Relaxed structures from a DFT study of Ru on Rh's site at the 1/2⟨110⟩ edge dislocation in Rh (Fm-3m)

They can include metastable forms and reference structures, such as a clean host or a free molecule. Learned potentials proposed many of the starting structures, and made any amorphous part.

The defect in the dipole's cell (Rh743Ru), relaxed in PBEsol with the first 504 atoms held:
744
Lattice="41.6992 0 0 0.0692 26.1953 2.3156 0 0 9.2623" pbc="T T T"
Rh 36.153 1.019 0.745
Rh 14 1.176 0.719
Rh 38.925 1.153 0.724
Rh 0.006 1.285 0.7
Rh 11.214 1.309 0.691
Rh 2.791 1.379 0.671
Rh 5.601 1.407 0.656
Rh 8.422 1.389 0.664
Rh 22.491 7.32 0.716
Rh 25.157 7.276 0.715
Rh 27.825 7.275 0.715
Rh 30.493 7.317 0.715
Rh 19.832 7.403 0.717
Rh 33.156 7.396 0.716
Rh 17.188 7.516 0.725
Rh 35.806 7.503 0.72
Rh 38.43 7.634 0.739
Rh 27.861 0.737 0.801
Rh 30.628 0.792 0.788
Rh 33.389 0.894 0.767
Rh 14.578 7.658 0.751
Rh 12.017 7.824 0.811
Rh 41.007 7.792 0.788
Rh 1.848 7.905 0.868
Rh 4.384 7.889 0.949
Rh 9.481 7.899 0.9
Rh 6.939 7.875 0.963
Rh 7.033 3.547 1.344
Rh 12.718 3.399 1.441
Rh 1.308 3.503 1.411
Rh 9.903 3.521 1.391
Rh 4.162 3.551 1.354
Rh 23.738 2.932 1.529
Rh 26.478 2.904 1.532
Rh 29.216 2.93 1.529
Rh 20.998 3.008 1.517
Rh 31.953 3.004 1.519
Rh 18.252 3.119 1.499
Rh 34.696 3.109 1.502
Rh 37.447 3.234 1.481
Rh 15.493 3.253 1.474
Rh 40.213 3.371 1.452
Rh 29.138 9.481 1.477
Rh 31.776 9.541 1.483
Rh 34.407 9.638 1.492
Rh 37.022 9.764 1.509
Rh 13.395 9.936 1.548
Rh 39.62 9.91 1.537
Rh 34.248 16.243 1.51
Rh 36.844 16.389 1.54
Rh 0.509 10.043 1.577
Rh 3.093 10.103 1.615
Rh 5.663 10.103 1.632
Rh 8.229 10.099 1.623
Rh 10.809 10.058 1.59
Rh 39.457 16.518 1.558
Rh 0.388 16.619 1.567
Rh 3.026 16.684 1.574
Rh 5.665 16.708 1.577
Rh 8.304 16.691 1.575
Rh 5.607 5.671 1.94
Rh 2.731 5.662 2.002
Rh 8.459 5.662 1.965
Rh 11.401 5.601 2.108
Rh 16.992 5.339 2.244
Rh 35.967 5.327 2.25
Rh 14.24 5.472 2.208
Rh 38.702 5.452 2.223
Rh 41.498 5.583 2.156
Rh 30.432 11.698 2.241
Rh 7.062 25.436 2.25
Rh 22.426 5.138 2.272
Rh 25.132 5.09 2.277
Rh 27.836 5.09 2.277
Rh 30.541 5.136 2.273
Rh 19.714 5.225 2.262
Rh 33.25 5.219 2.264
Rh 33.052 11.78 2.257
Rh 35.662 11.901 2.276
Rh 38.263 12.043 2.299
Rh 12.157 12.201 2.336
Rh 40.862 12.181 2.328
Rh 32.866 18.359 2.256
Rh 35.438 18.519 2.309
Rh 38.056 18.652 2.33
Rh 1.667 18.846 2.336
Rh 40.704 18.763 2.335
Rh 4.334 18.893 2.336
Rh 7.002 18.897 2.336
Rh 9.669 18.858 2.336
Rh 34.92 25 2.33
Rh 37.693 25.135 2.309
Rh 12.598 25.284 2.283
Rh 40.458 25.262 2.287
Rh 1.52 25.368 2.266
Rh 4.286 25.429 2.251
Rh 9.834 25.385 2.261
Rh 1.765 12.274 2.36
Rh 4.365 12.309 2.383
Rh 6.959 12.308 2.386
Rh 9.555 12.281 2.368
Rh 32.139 24.871 2.355
Rh 15.391 1.105 3.046
Rh 37.538 1.086 3.05
Rh 12.607 1.247 3.021
Rh 40.314 1.221 3.028
Rh 1.398 1.339 3
Rh 4.191 1.401 2.976
Rh 7.014 1.404 2.972
Rh 9.82 1.358 2.991
Rh 23.824 7.293 3.031
Rh 26.491 7.27 3.03
Rh 29.16 7.291 3.031
Rh 21.16 7.357 3.032
Rh 31.826 7.352 3.031
Rh 34.484 7.447 3.033
Rh 18.507 7.456 3.035
Rh 15.878 7.583 3.05
Rh 37.122 7.566 3.042
Rh 31.704 13.924 3.019
Rh 34.305 14.039 3.05
Rh 29.246 0.758 3.112
Rh 32.009 0.839 3.093
Rh 34.77 0.955 3.071
Rh 13.291 7.742 3.093
Rh 39.725 7.71 3.074
Rh 0.58 7.864 3.14
Rh 36.904 14.182 3.078
Rh 39.507 14.319 3.099
Rh 0.423 14.427 3.116
Rh 10.9 14.44 3.12
Rh 3.044 14.491 3.131
Rh 5.663 14.512 3.139
Rh 8.281 14.496 3.134
Rh 36.52 20.767 3.131
Rh 39.245 20.887 3.111
Rh 0.26 20.987 3.099
Rh 2.967 21.057 3.092
Rh 5.671 21.086 3.089
Rh 8.376 21.067 3.091
Rh 3.115 7.908 3.229
Rh 10.748 7.88 3.169
Rh 33.753 20.635 3.176
Rh 5.66 7.875 3.282
Rh 8.213 7.888 3.255
Rh 2.727 3.541 3.696
Rh 5.598 3.55 3.658
Rh 8.47 3.543 3.677
Rh 11.318 3.47 3.736
Rh 25.108 2.911 3.847
Rh 27.847 2.91 3.847
Rh 22.369 2.965 3.84
Rh 30.584 2.962 3.841
Rh 19.627 3.06 3.824
Rh 33.324 3.054 3.827
Rh 16.875 3.184 3.803
Rh 36.07 3.17 3.808
Rh 14.108 3.325 3.774
Rh 38.828 3.302 3.783
Rh 41.604 3.441 3.75
Rh 27.818 9.467 3.79
Rh 30.457 9.506 3.795
Rh 33.093 9.586 3.803
Rh 35.717 9.698 3.815
Rh 38.323 9.835 3.837
Rh 14.689 9.859 3.846
Rh 32.954 16.171 3.806
Rh 35.545 16.317 3.842
Rh 1.567 23.199 3.843
Rh 9.782 23.215 3.841
Rh 4.304 23.256 3.836
Rh 7.043 23.263 3.835
Rh 12.102 10.006 3.884
Rh 40.914 9.983 3.872
Rh 1.802 10.084 3.913
Rh 4.38 10.106 3.942
Rh 6.945 10.101 3.946
Rh 9.517 10.087 3.924
Rh 38.149 16.457 3.866
Rh 40.77 16.573 3.879
Rh 1.706 16.656 3.886
Rh 4.346 16.701 3.892
Rh 6.985 16.704 3.892
Rh 9.623 16.667 3.887
Rh 32.239 22.713 3.938
Rh 35.018 22.852 3.903
Rh 37.778 22.985 3.877
Rh 40.526 23.104 3.858
Rh 9.921 5.642 4.338
Rh 4.181 5.672 4.271
Rh 7.027 5.668 4.258
Rh 1.252 5.631 4.398
Rh 15.623 5.404 4.545
Rh 12.839 5.542 4.488
Rh 40.089 5.519 4.515
Rh 23.779 5.109 4.591
Rh 26.484 5.084 4.593
Rh 29.188 5.107 4.591
Rh 21.071 5.178 4.583
Rh 31.895 5.173 4.585
Rh 18.355 5.279 4.57
Rh 34.607 5.27 4.573
Rh 37.33 5.388 4.554
Rh 31.743 11.733 4.564
Rh 34.359 11.836 4.581
Rh 36.964 11.971 4.602
Rh 39.562 12.115 4.629
Rh 34.145 18.441 4.602
Rh 36.742 18.589 4.638
Rh 39.378 18.711 4.65
Rh 36.308 25.068 4.635
Rh 39.076 25.2 4.614
Rh 0.14 25.319 4.592
Rh 11.216 25.34 4.587
Rh 2.901 25.405 4.573
Rh 5.673 25.44 4.565
Rh 8.449 25.417 4.569
Rh 0.464 12.235 4.659
Rh 10.856 12.248 4.668
Rh 3.066 12.298 4.689
Rh 5.662 12.311 4.703
Rh 8.256 12.3 4.695
Rh 0.334 18.808 4.651
Rh 3 18.874 4.652
Rh 5.669 18.9 4.652
Rh 8.336 18.883 4.652
Rh 30.748 24.82 4.686
Rh 33.53 24.933 4.658
Rh 0.006 1.285 5.331
Rh 11.214 1.309 5.322
Rh 2.791 1.379 5.302
Rh 5.601 1.407 5.287
Rh 8.422 1.389 5.295
Rh 22.491 7.32 5.347
Rh 25.157 7.276 5.346
Rh 27.825 7.275 5.346
Rh 30.493 7.317 5.347
Rh 19.832 7.403 5.348
Rh 33.156 7.396 5.347
Rh 27.861 0.737 5.432
Rh 30.628 0.792 5.419
Rh 33.389 0.894 5.398
Rh 36.153 1.019 5.376
Rh 14 1.176 5.35
Rh 38.925 1.153 5.355
Rh 17.188 7.516 5.356
Rh 35.806 7.503 5.351
Rh 38.43 7.634 5.37
Rh 14.578 7.658 5.382
Rh 12.017 7.824 5.443
Rh 41.007 7.792 5.419
Rh 33.005 13.975 5.351
Rh 35.604 14.11 5.38
Rh 38.204 14.253 5.405
Rh 40.813 14.378 5.423
Rh 1.733 14.465 5.44
Rh 9.59 14.474 5.443
Rh 37.885 20.829 5.435
Rh 40.603 20.94 5.42
Rh 1.614 21.026 5.41
Rh 9.729 21.04 5.409
Rh 4.32 21.077 5.406
Rh 7.023 21.083 5.405
Rh 1.848 7.905 5.5
Rh 9.481 7.899 5.531
Rh 4.354 14.506 5.452
Rh 6.972 14.509 5.454
Rh 32.336 20.574 5.542
Rh 35.145 20.702 5.464
Rh 4.384 7.889 5.58
Rh 6.939 7.875 5.594
Rh 1.308 3.503 6.042
Rh 7.033 3.547 5.975
Rh 9.903 3.521 6.022
Rh 4.162 3.551 5.985
Rh 20.998 3.008 6.148
Rh 18.252 3.119 6.13
Rh 34.696 3.109 6.133
Rh 37.447 3.234 6.112
Rh 15.493 3.252 6.105
Rh 12.718 3.399 6.072
Rh 40.213 3.371 6.083
Rh 29.138 9.481 6.108
Rh 31.776 9.541 6.114
Rh 34.407 9.638 6.123
Rh 37.022 9.764 6.14
Rh 34.248 16.243 6.141
Rh 5.673 23.266 6.15
Rh 23.738 2.932 6.16
Rh 26.478 2.904 6.163
Rh 29.216 2.93 6.161
Rh 31.953 3.004 6.15
Rh 13.395 9.936 6.179
Rh 39.62 9.91 6.169
Rh 0.509 10.043 6.208
Rh 3.093 10.103 6.246
Rh 10.809 10.058 6.221
Rh 36.844 16.389 6.171
Rh 39.457 16.518 6.189
Rh 0.388 16.619 6.198
Rh 3.026 16.684 6.205
Rh 5.665 16.708 6.208
Rh 8.304 16.691 6.206
Rh 33.633 22.782 6.235
Rh 36.4 22.92 6.205
Rh 39.153 23.047 6.183
Rh 0.198 23.155 6.166
Rh 2.935 23.233 6.154
Rh 8.413 23.245 6.153
Rh 11.152 23.174 6.163
Rh 5.663 10.103 6.263
Rh 8.229 10.099 6.254
Rh 2.731 5.662 6.633
Rh 5.607 5.671 6.571
Rh 8.459 5.662 6.597
Rh 11.401 5.601 6.739
Rh 14.24 5.472 6.839
Rh 41.498 5.583 6.787
Rh 22.426 5.138 6.903
Rh 25.132 5.09 6.908
Rh 27.836 5.09 6.908
Rh 30.541 5.136 6.904
Rh 19.714 5.225 6.893
Rh 33.25 5.219 6.895
Rh 16.992 5.339 6.875
Rh 35.967 5.327 6.881
Rh 38.702 5.452 6.854
Rh 30.432 11.698 6.872
Rh 33.052 11.78 6.888
Rh 35.662 11.901 6.907
Rh 38.263 12.043 6.93
Rh 32.866 18.359 6.887
Rh 35.438 18.519 6.94
Rh 37.693 25.135 6.94
Rh 12.598 25.284 6.914
Rh 40.458 25.262 6.919
Rh 1.52 25.368 6.897
Rh 4.286 25.429 6.883
Rh 7.062 25.436 6.881
Rh 9.834 25.385 6.892
Rh 12.157 12.201 6.967
Rh 40.862 12.181 6.959
Rh 1.765 12.274 6.991
Rh 4.365 12.309 7.014
Rh 6.959 12.308 7.017
Rh 9.555 12.281 6.999
Rh 38.056 18.652 6.961
Rh 1.667 18.846 6.967
Rh 40.704 18.763 6.967
Rh 4.334 18.893 6.967
Rh 7.002 18.897 6.967
Rh 9.669 18.858 6.967
Rh 32.139 24.871 6.986
Rh 34.92 25 6.961
Rh 1.398 1.339 7.631
Rh 4.191 1.401 7.607
Rh 7.014 1.404 7.603
Rh 9.82 1.358 7.622
Rh 31.704 13.924 7.65
Rh 29.246 0.758 7.742
Rh 32.009 0.839 7.724
Rh 34.77 0.955 7.702
Rh 15.391 1.105 7.677
Rh 37.538 1.086 7.681
Rh 12.607 1.247 7.652
Rh 40.314 1.221 7.659
Rh 23.824 7.293 7.662
Rh 26.491 7.27 7.661
Rh 29.16 7.291 7.662
Rh 21.16 7.357 7.663
Rh 31.826 7.352 7.662
Rh 34.484 7.447 7.663
Rh 18.507 7.456 7.666
Rh 15.878 7.583 7.681
Rh 37.122 7.566 7.673
Rh 13.291 7.742 7.723
Rh 39.725 7.71 7.705
Rh 34.305 14.039 7.682
Rh 36.904 14.182 7.709
Rh 39.507 14.319 7.73
Rh 0.423 14.427 7.747
Rh 39.245 20.887 7.742
Rh 0.26 20.987 7.73
Rh 2.967 21.057 7.723
Rh 5.671 21.086 7.721
Rh 8.376 21.067 7.722
Rh 0.58 7.864 7.771
Rh 10.748 7.88 7.8
Rh 10.9 14.44 7.751
Rh 3.044 14.491 7.762
Rh 5.663 14.512 7.77
Rh 8.281 14.496 7.765
Rh 33.753 20.635 7.808
Rh 36.52 20.767 7.763
Rh 3.115 7.909 7.86
Rh 5.66 7.875 7.913
Rh 8.213 7.888 7.885
Rh 2.727 3.541 8.327
Rh 5.598 3.55 8.288
Rh 8.47 3.543 8.308
Rh 16.874 3.183 8.434
Rh 36.07 3.17 8.439
Rh 14.108 3.325 8.405
Rh 38.828 3.302 8.414
Rh 41.604 3.441 8.381
Rh 11.318 3.469 8.366
Rh 27.818 9.467 8.421
Rh 30.457 9.506 8.426
Rh 33.093 9.586 8.434
Rh 35.717 9.698 8.446
Rh 32.954 16.171 8.437
Rh 25.108 2.911 8.478
Rh 27.847 2.91 8.478
Rh 22.369 2.965 8.471
Rh 30.584 2.962 8.472
Rh 19.627 3.06 8.455
Rh 33.324 3.054 8.457
Rh 38.323 9.835 8.468
Rh 14.689 9.859 8.477
Rh 12.102 10.006 8.515
Rh 40.914 9.983 8.503
Rh 1.802 10.084 8.544
Rh 35.545 16.317 8.473
Rh 38.149 16.457 8.497
Rh 40.77 16.573 8.51
Rh 1.706 16.656 8.517
Rh 4.346 16.701 8.523
Rh 6.985 16.704 8.523
Rh 9.623 16.667 8.518
Rh 35.018 22.852 8.534
Rh 37.778 22.985 8.508
Rh 40.526 23.104 8.489
Rh 1.567 23.199 8.474
Rh 9.782 23.215 8.472
Rh 4.304 23.256 8.467
Rh 7.043 23.263 8.466
Rh 4.38 10.106 8.573
Rh 6.945 10.101 8.577
Rh 9.517 10.087 8.555
Rh 32.239 22.713 8.569
Rh 4.181 5.672 8.902
Rh 7.027 5.668 8.889
Rh 1.251 5.631 9.029
Rh 9.921 5.642 8.969
Rh 12.839 5.542 9.119
Rh 40.089 5.519 9.145
Rh 23.779 5.109 9.221
Rh 26.484 5.084 9.224
Rh 29.188 5.107 9.222
Rh 21.071 5.178 9.214
Rh 31.895 5.173 9.216
Rh 18.355 5.279 9.201
Rh 34.607 5.27 9.204
Rh 15.623 5.404 9.176
Rh 37.33 5.388 9.185
Rh 31.743 11.733 9.195
Rh 34.359 11.836 9.212
Rh 36.964 11.971 9.233
Rh 34.145 18.441 9.233
Rh 39.076 25.2 9.245
Rh 0.14 25.319 9.223
Rh 11.216 25.34 9.218
Rh 2.901 25.405 9.204
Rh 5.673 25.44 9.196
Rh 8.449 25.417 9.2
Rh 39.562 12.115 9.259
Rh 0.464 12.235 9.29
Rh 10.856 12.248 9.299
Rh 3.066 12.298 9.32
Rh 5.662 12.311 9.334
Rh 8.256 12.3 9.326
Rh 36.742 18.589 9.269
Rh 39.378 18.711 9.28
Rh 0.334 18.808 9.282
Rh 3 18.874 9.282
Rh 5.669 18.9 9.283
Rh 8.336 18.883 9.282
Rh 30.748 24.82 9.317
Rh 33.53 24.933 9.288
Rh 36.308 25.068 9.266
Rh 33.005 13.975 9.982
Rh 35.604 14.11 10.011
Rh 38.204 14.253 10.035
Rh 1.614 21.026 10.041
Rh 9.729 21.04 10.04
Rh 4.32 21.078 10.036
Rh 7.023 21.083 10.036
Rh 40.813 14.378 10.054
Rh 1.733 14.465 10.071
Rh 4.354 14.506 10.083
Rh 6.972 14.509 10.085
Rh 9.59 14.474 10.074
Rh 35.145 20.702 10.095
Rh 37.885 20.829 10.066
Rh 40.603 20.94 10.051
Rh 32.336 20.574 10.173
Rh 36.4 22.92 10.836
Rh 39.153 23.047 10.813
Rh 0.198 23.155 10.796
Rh 2.935 23.233 10.785
Rh 8.413 23.245 10.784
Rh 11.152 23.174 10.794
Rh 5.673 23.266 10.781
Rh 33.633 22.782 10.866
Rh 16.781 1.033 0.742
Rh 25.084 0.738 0.801
Rh 22.314 0.794 0.789
Rh 19.55 0.901 0.765
Rh 23.946 16.073 1.431
Rh 29.079 16.066 1.432
Rh 21.224 9.548 1.484
Rh 23.86 9.484 1.477
Rh 26.498 9.463 1.474
Rh 18.597 9.649 1.495
Rh 15.987 9.783 1.515
Rh 21.365 16.135 1.456
Rh 31.661 16.115 1.469
Rh 18.774 16.251 1.508
Rh 16.182 16.407 1.537
Rh 13.569 16.536 1.556
Rh 10.941 16.633 1.567
Rh 25.237 18.294 2.09
Rh 27.792 18.286 2.096
Rh 22.576 11.704 2.241
Rh 25.194 11.664 2.229
Rh 27.812 11.662 2.229
Rh 22.695 18.277 2.15
Rh 30.329 18.261 2.172
Rh 20.163 18.362 2.24
Rh 19.959 11.79 2.257
Rh 17.351 11.916 2.277
Rh 14.754 12.065 2.304
Rh 17.594 18.532 2.302
Rh 14.976 18.67 2.327
Rh 12.33 18.78 2.334
Rh 18.146 25.012 2.328
Rh 15.366 25.154 2.305
Rh 23.722 24.786 2.384
Rh 26.541 24.764 2.396
Rh 29.353 24.785 2.383
Rh 20.932 24.875 2.355
Rh 21.312 13.928 3.019
Rh 23.913 13.875 2.988
Rh 26.507 13.859 2.978
Rh 29.102 13.869 2.99
Rh 18.714 14.051 3.049
Rh 26.473 0.73 3.118
Rh 20.932 0.843 3.093
Rh 23.698 0.76 3.112
Rh 18.166 0.965 3.069
Rh 16.117 14.201 3.078
Rh 13.515 14.338 3.101
Rh 16.527 20.783 3.131
Rh 13.798 20.906 3.109
Rh 11.084 21.004 3.097
Rh 19.306 20.642 3.179
Rh 22.205 20.537 3.325
Rh 30.872 20.53 3.306
Rh 25.113 20.502 3.422
Rh 27.956 20.498 3.417
Rh 25.228 16.07 3.736
Rh 27.793 16.065 3.738
Rh 22.541 9.51 3.796
Rh 25.179 9.468 3.79
Rh 19.908 9.594 3.804
Rh 17.29 9.713 3.819
Rh 22.654 16.09 3.758
Rh 30.368 16.08 3.765
Rh 20.07 16.18 3.8
Rh 17.481 16.333 3.839
Rh 14.878 16.474 3.864
Rh 12.257 16.589 3.878
Rh 20.823 22.716 3.938
Rh 18.039 22.863 3.901
Rh 15.274 23.004 3.875
Rh 12.524 23.124 3.855
Rh 23.665 22.629 3.998
Rh 26.538 22.621 4.026
Rh 29.409 22.625 3.994
Rh 23.966 18.277 4.432
Rh 26.514 18.296 4.399
Rh 29.062 18.265 4.444
Rh 23.885 11.679 4.549
Rh 26.503 11.658 4.542
Rh 29.122 11.675 4.55
Rh 21.428 18.3 4.523
Rh 31.596 18.294 4.532
Rh 21.266 11.738 4.565
Rh 18.653 11.848 4.582
Rh 16.052 11.989 4.605
Rh 13.456 12.138 4.635
Rh 18.879 18.449 4.598
Rh 16.289 18.605 4.634
Rh 13.655 18.728 4.647
Rh 16.755 25.083 4.632
Rh 13.981 25.222 4.61
Rh 11 18.823 4.65
Rh 22.325 24.822 4.686
Rh 25.126 24.768 4.708
Rh 27.951 24.767 4.708
Rh 19.539 24.941 4.656
Rh 22.613 13.896 5.317
Rh 25.211 13.863 5.296
Rh 27.804 13.86 5.297
Rh 30.403 13.889 5.319
Rh 20.011 13.984 5.35
Rh 25.084 0.738 5.432
Rh 22.314 0.795 5.419
Rh 19.55 0.901 5.396
Rh 16.78 1.034 5.373
Rh 17.415 14.125 5.38
Rh 14.817 14.272 5.406
Rh 12.208 14.395 5.426
Rh 15.159 20.847 5.434
Rh 12.44 20.958 5.418
Rh 17.905 20.715 5.465
Rh 20.724 20.581 5.552
Rh 23.667 20.505 5.71
Rh 26.532 20.5 5.743
Rh 29.397 20.504 5.696
Rh 26.51 16.068 6.049
Rh 21.224 9.548 6.115
Rh 23.859 9.484 6.108
Rh 26.498 9.463 6.105
Rh 18.597 9.648 6.126
Rh 15.988 9.784 6.147
Rh 21.362 16.121 6.091
Rh 23.943 16.071 6.06
Rh 29.078 16.065 6.064
Rh 31.661 16.115 6.1
Rh 18.776 16.253 6.138
Rh 16.182 16.406 6.168
Rh 13.569 16.535 6.187
Rh 10.941 16.633 6.198
Rh 19.427 22.79 6.235
Rh 16.654 22.936 6.203
Rh 13.897 23.067 6.18
Rh 25.098 22.622 6.335
Rh 27.973 22.619 6.332
Rh 22.233 22.659 6.28
Rh 30.833 22.655 6.278
Rh 25.234 18.292 6.723
Rh 27.79 18.286 6.727
Rh 22.692 18.263 6.802
Rh 30.329 18.262 6.802
Rh 22.575 11.704 6.872
Rh 25.195 11.662 6.859
Rh 27.813 11.662 6.86
Rh 19.958 11.79 6.889
Rh 17.35 11.912 6.908
Rh 14.754 12.065 6.935
Rh 20.163 18.37 6.89
Rh 17.591 18.532 6.935
Rh 15.367 25.154 6.936
Rh 14.975 18.67 6.958
Rh 12.329 18.78 6.964
Rh 23.721 24.786 7.016
Rh 26.538 24.763 7.026
Rh 29.353 24.784 7.014
Rh 20.932 24.874 6.987
Rh 18.145 25.012 6.959
Rh 21.312 13.936 7.648
Rh 23.915 13.869 7.618
Rh 26.507 13.86 7.609
Rh 29.102 13.869 7.621
Rh 26.473 0.73 7.749
Rh 20.932 0.843 7.724
Rh 23.697 0.759 7.743
Rh 18.166 0.965 7.7
Rh 18.711 14.045 7.679
Rh 16.117 14.2 7.709
Rh 13.514 14.338 7.732
Rh 13.798 20.906 7.741
Rh 11.083 21.004 7.728
Rh 19.292 20.651 7.807
Rh 16.525 20.784 7.762
Rh 30.873 20.53 7.937
Rh 22.202 20.513 7.965
Rh 27.955 20.498 8.048
Rh 25.113 20.503 8.051
Rh 22.541 9.511 8.427
Rh 25.179 9.468 8.422
Rh 19.909 9.595 8.436
Rh 22.652 16.095 8.396
Rh 25.226 16.07 8.367
Rh 27.793 16.065 8.368
Rh 30.369 16.08 8.395
Rh 20.075 16.2 8.435
Rh 17.29 9.712 8.451
Rh 17.482 16.331 8.47
Rh 14.878 16.474 8.495
Rh 12.257 16.589 8.509
Rh 18.038 22.865 8.534
Rh 15.273 23.004 8.506
Rh 12.523 23.124 8.486
Rh 23.659 22.627 8.629
Rh 29.409 22.625 8.624
Rh 20.826 22.712 8.57
Rh 26.537 22.622 8.655
Rh 26.515 18.297 9.03
Rh 23.952 18.284 9.068
Rh 29.062 18.265 9.075
Rh 21.266 11.742 9.196
Rh 23.885 11.679 9.18
Rh 26.503 11.658 9.174
Rh 29.122 11.675 9.181
Rh 18.653 11.849 9.214
Rh 16.052 11.989 9.236
Ru 21.422 18.281 9.154
Rh 31.595 18.293 9.163
Rh 18.893 18.457 9.226
Rh 13.981 25.222 9.241
Rh 13.456 12.138 9.266
Rh 16.286 18.604 9.265
Rh 13.655 18.728 9.278
Rh 11.002 18.823 9.281
Rh 22.325 24.821 9.318
Rh 25.127 24.768 9.339
Rh 27.951 24.767 9.338
Rh 19.54 24.939 9.287
Rh 16.755 25.084 9.264
Rh 22.613 13.897 9.948
Rh 25.21 13.865 9.927
Rh 27.804 13.86 9.928
Rh 30.403 13.889 9.95
Rh 20.013 13.988 9.979
Rh 17.416 14.125 10.01
Rh 14.817 14.272 10.037
Rh 12.44 20.958 10.049
Rh 12.208 14.395 10.057
Rh 17.902 20.716 10.097
Rh 15.16 20.848 10.065
Rh 20.737 20.56 10.179
Rh 23.682 20.518 10.341
Rh 29.399 20.505 10.326
Rh 26.534 20.5 10.374
Rh 26.511 16.069 10.68
Rh 16.654 22.936 10.835
Rh 13.897 23.067 10.811
Rh 22.231 22.656 10.913
Rh 30.833 22.656 10.91
Rh 19.424 22.79 10.865
Rh 25.106 22.626 10.967
Rh 27.973 22.619 10.963
